Relaxed structures from a DFT study of MeOH adsorbed on bare monoclinic ZrO2(-111)

They can include metastable forms and reference structures, such as a clean host or a free molecule. Learned potentials proposed many of the starting structures, and made any amorphous part.

A slab (CH4O73Zr36), relaxed in r2SCAN+rVV10 with the first 36 atoms held:
114
Lattice="11.9703 0 0 -4.9808 11.1149 0 0 0 26" pbc="T T F"
O 8.003 3.232 5
O 2.352 6.937 5
O -3.298 10.642 5
O 10.682 0.442 5.446
O 5.032 4.147 5.446
O -0.619 7.852 5.446
O 4.436 0.532 5.537
O -1.214 4.237 5.537
O 5.106 7.942 5.537
O 8.232 0.659 5.926
Zr 9.528 2.347 5.899
O 2.582 4.364 5.926
Zr 3.877 6.052 5.899
O -3.069 8.069 5.926
Zr -1.773 9.757 5.899
O 1.8 2.027 6.142
O 8.12 5.732 6.142
O 2.47 9.437 6.142
Zr 3.832 2.599 6.155
Zr -1.819 6.304 6.155
Zr 4.501 10.009 6.155
Zr 6.307 0.128 6.431
Zr 0.589 0.353 6.428
Zr 0.657 3.833 6.431
Zr 6.909 4.058 6.428
Zr 6.976 7.538 6.431
Zr 1.258 7.763 6.428
O 5.876 2.143 6.948
O 0.226 5.848 6.948
O 6.546 9.553 6.948
O -0.562 2.257 7.149
O 5.758 5.962 7.149
O 0.108 9.667 7.149
O 8.593 3.098 7.498
O 2.943 6.803 7.498
O -2.708 10.508 7.498
O 3.776 2.974 8.138
O -1.873 6.668 8.139
O 4.453 10.377 8.136
O 6.692 0.215 8.507
O 1.049 3.922 8.513
O 7.367 7.629 8.509
O 0.244 0.305 8.741
O 6.562 4.013 8.738
O 0.909 7.714 8.738
Zr -0.105 5.771 9.048
Zr 6.215 9.478 9.05
Zr 5.528 2.079 9.064
O 4.243 0.47 9.176
O -1.401 4.18 9.186
O 4.913 7.889 9.166
Zr -0.271 2.298 9.289
Zr 6.039 6 9.286
Zr 0.392 9.709 9.283
Zr 8.621 3.609 9.512
Zr 2.967 7.323 9.509
Zr -2.682 11.024 9.52
O 9.752 1.723 9.616
O 4.1 5.437 9.637
O -1.557 9.134 9.619
Zr 8.452 0.128 9.744
Zr 2.818 3.823 9.781
Zr -2.849 7.543 9.755
O 1.779 1.896 10.077
O 8.099 5.601 10.069
O 2.443 9.312 10.058
O 7.311 1.973 10.272
O 1.65 5.685 10.297
O -4.003 9.389 10.301
O 4.535 2.903 10.68
O -1.095 6.636 10.673
O 5.231 10.331 10.677
O -0.233 2.839 11.306
O 6.107 6.622 11.286
O 0.43 10.266 11.3
O 3.252 7.388 11.641
O 8.942 3.655 11.651
O -2.393 11.061 11.657
O 8.116 0.064 11.846
O 2.474 3.771 11.896
O -3.187 7.467 11.865
Zr 7.681 2.073 12.34
Zr 7.761 5.541 12.323
Zr 1.446 1.853 12.377
O 6.532 3.891 12.357
Zr 2.017 5.8 12.363
Zr 2.1 9.276 12.364
Zr -3.616 9.483 12.379
O 0.217 0.176 12.627
O 0.876 7.604 12.623
Zr 4.512 3.332 12.735
Zr -1.151 7.015 12.653
Zr 5.184 10.727 12.653
O 5.788 1.575 12.945
Zr -1.179 3.562 12.906
O 0.102 5.265 12.924
Zr 5.109 7.284 12.87
Zr -0.513 10.988 12.904
O 6.454 8.945 12.969
O 3.872 5.46 13.241
O 9.558 1.668 13.261
O -1.743 9.086 13.269
O 3.979 9.179 13.35
O 3.317 1.737 13.37
O -2.366 5.464 13.364
O 0.336 2.656 13.806
O 6.545 6.205 13.81
O 1.006 10.088 13.802
H 5.735 4.847 14.567
O 5.374 3.943 14.802
H 7.343 3.258 14.948
C 6.391 3.235 15.502
H 6.071 2.203 15.62
H 6.563 3.693 16.477

A slab (CH4O73Zr36), relaxed in r2SCAN+rVV10 with the first 36 atoms held:
114
Lattice="11.9703 0 0 -4.9808 11.1149 0 0 0 26" pbc="T T F"
O 8.003 3.232 5
O 2.352 6.937 5
O -3.298 10.642 5
O 10.682 0.442 5.446
O 5.032 4.147 5.446
O -0.619 7.852 5.446
O 4.436 0.532 5.537
O -1.214 4.237 5.537
O 5.106 7.942 5.537
O 8.232 0.659 5.926
Zr 9.528 2.347 5.899
O 2.582 4.364 5.926
Zr 3.877 6.052 5.899
O -3.069 8.069 5.926
Zr -1.773 9.757 5.899
O 1.8 2.027 6.142
O 8.12 5.732 6.142
O 2.47 9.437 6.142
Zr 3.832 2.599 6.155
Zr -1.819 6.304 6.155
Zr 4.501 10.009 6.155
Zr 6.307 0.128 6.431
Zr 0.589 0.353 6.428
Zr 0.657 3.833 6.431
Zr 6.909 4.058 6.428
Zr 6.976 7.538 6.431
Zr 1.258 7.763 6.428
O 5.876 2.143 6.948
O 0.226 5.848 6.948
O 6.546 9.553 6.948
O -0.562 2.257 7.149
O 5.758 5.962 7.149
O 0.108 9.667 7.149
O 8.593 3.098 7.498
O 2.943 6.803 7.498
O -2.708 10.508 7.498
O 3.768 2.947 8.142
O -1.885 6.64 8.134
O 4.439 10.346 8.144
O 6.691 0.206 8.515
O 1.04 3.907 8.513
O 7.355 7.626 8.507
O 0.246 0.301 8.734
O 6.562 4.003 8.737
O 0.913 7.713 8.73
Zr 5.537 2.069 9.05
Zr -0.099 5.771 9.056
Zr 6.205 9.472 9.052
O 4.26 0.471 9.238
O 4.92 7.88 9.241
Zr -0.28 2.277 9.291
O -1.384 4.173 9.272
Zr 6.048 5.992 9.287
Zr 0.392 9.692 9.291
Zr 8.615 3.598 9.512
Zr 2.957 7.293 9.53
Zr -2.684 11.012 9.51
O 9.72 1.712 9.559
O 4.097 5.423 9.597
O -1.577 9.147 9.565
Zr -2.854 7.543 9.748
Zr 8.447 0.115 9.765
Zr 2.796 3.842 9.77
O 1.784 1.892 10.09
O 8.109 5.59 10.066
O 2.447 9.286 10.087
O 7.294 1.969 10.302
O 1.656 5.679 10.29
O -4.007 9.389 10.302
O -1.07 6.745 10.62
O 4.568 2.956 10.667
O 5.253 10.381 10.676
O -0.315 2.596 11.337
O 6.086 6.489 11.305
O 0.384 10.11 11.338
O 8.899 3.624 11.653
O 3.201 7.323 11.695
O -2.419 11.051 11.657
O 8.103 0.023 11.866
O 2.447 3.735 11.876
O -3.178 7.449 11.856
Zr 1.449 1.799 12.359
Zr 7.677 2.04 12.383
Zr 7.749 5.535 12.384
Zr 2.091 9.208 12.401
Zr -3.617 9.469 12.389
O -0.012 5.172 12.502
Zr 2.029 5.732 12.466
Zr 4.519 3.287 12.649
Zr -1.146 6.965 12.612
O 6.561 3.847 12.691
Zr 5.181 10.693 12.662
O 0.243 0.162 12.8
O 0.889 7.503 12.838
O 6.422 8.935 12.842
O 5.755 1.503 12.861
Zr -1.225 3.538 12.851
Zr 5.135 7.231 12.892
Zr -0.526 10.928 12.926
O 4.037 5.334 13.166
O 9.544 1.643 13.287
O -1.762 9.081 13.285
O 3.304 1.73 13.369
O -2.342 5.442 13.387
O 3.98 9.145 13.366
O 0.4 2.809 13.823
O 6.677 6.382 13.806
O 1.009 10.065 13.826
H 1.192 3.992 14.353
O 1.686 4.879 14.562
H -0.111 5.678 15.273
C 0.943 5.569 15.564
H 1.375 6.56 15.699
H 0.991 5.019 16.505
